Relaxed structures: Fm-3m Cu(111) on Fm-3m Tl2PtCl6(111)

7 cells of Cu(111) on 1 of Tl2PtCl6(111), with [12-3] along [10-1]; the film is strained by +2.7% and +2.7% in the plane and −1.8% along its normal. The learned potential PET-MAD placed the film on the substrate, for up to three pairs of terminations. DFT then relaxed up to 6 Å on each side of the interface, with the rest of the substrate held and the rest of the film rigid, and the same atoms of each slab alone.

The slab of Fm-3m Tl2PtCl6(111) alone (24 Cl, 4 Pt and 8 Tl atoms), relaxed in r2SCAN+rVV10:
36
Lattice="6.8572 0 0 -3.4286 5.9385 0 0 0 33.6" pbc="T T F"
Cl 1.657 0.954 7.016
Cl 5.207 0.952 7.016
Cl 3.431 4.026 7.02
Tl 0.015 3.957 7.117
Pt -3.427 5.936 8.351
Cl -0.006 1.898 9.715
Cl -1.787 4.986 9.72
Cl 1.783 4.987 9.711
Tl 3.428 1.979 9.771
Tl 0 0 12.594
Cl 3.429 0.079 12.65
Cl 1.783 2.93 12.65
Cl 5.074 2.93 12.65
Pt 3.429 1.98 13.994
Cl 1.783 1.029 15.338
Cl 5.074 1.029 15.338
Cl 3.429 3.88 15.338
Tl 0 3.959 15.394
Tl 3.429 1.98 18.193
Cl 0 2.059 18.249
Cl -1.646 4.909 18.249
Cl 1.646 4.909 18.249
Pt 0 3.959 19.593
Cl -1.646 3.009 20.936
Cl 1.646 3.009 20.936
Cl 0 5.859 20.936
Tl 0 0 20.993
Tl 0 3.959 23.842
Cl 1.641 0.951 23.873
Cl 5.209 0.95 23.866
Cl 3.427 4.04 23.87
Pt 6.851 0.001 25.232
Tl 3.427 1.982 26.343
Cl -0.009 1.907 26.554
Cl -1.786 4.987 26.557
Cl 1.769 4.986 26.551

The strained slab of Fm-3m Cu(111) alone (42 Cu atoms), relaxed in r2SCAN+rVV10:
42
Lattice="6.8572 0 0 -3.4286 5.9385 0 0 0 23.04" pbc="T T F"
Cu 4.525 0.45 6.535
Cu 0.116 1.298 6.535
Cu 2.566 2.147 6.535
Cu 5.014 2.995 6.535
Cu 0.606 3.843 6.535
Cu 3.055 4.692 6.535
Cu -1.353 5.54 6.535
Cu 5.994 0.166 8.521
Cu 1.585 1.014 8.521
Cu 4.034 1.863 8.521
Cu -0.374 2.711 8.521
Cu 2.075 3.56 8.521
Cu -2.333 4.408 8.521
Cu 0.116 5.256 8.521
Cu 3.055 0.731 10.519
Cu 5.504 1.579 10.519
Cu 1.096 2.428 10.519
Cu 3.545 3.276 10.519
Cu -0.863 4.125 10.519
Cu 1.586 4.973 10.519
Cu -2.822 5.821 10.519
Cu 4.527 0.448 12.518
Cu 0.118 1.297 12.518
Cu 2.567 2.145 12.518
Cu 5.016 2.993 12.518
Cu 0.608 3.842 12.518
Cu 3.057 4.69 12.518
Cu -1.351 5.538 12.518
Cu 5.993 0.159 14.518
Cu 1.585 1.007 14.518
Cu 4.034 1.856 14.518
Cu -0.374 2.704 14.518
Cu 2.075 3.553 14.518
Cu -2.334 4.401 14.518
Cu 0.115 5.249 14.518
Cu 3.055 0.725 16.505
Cu 5.504 1.574 16.505
Cu 1.096 2.422 16.505
Cu 3.545 3.27 16.505
Cu -0.863 4.119 16.505
Cu 1.586 4.967 16.505
Cu -2.823 5.816 16.505
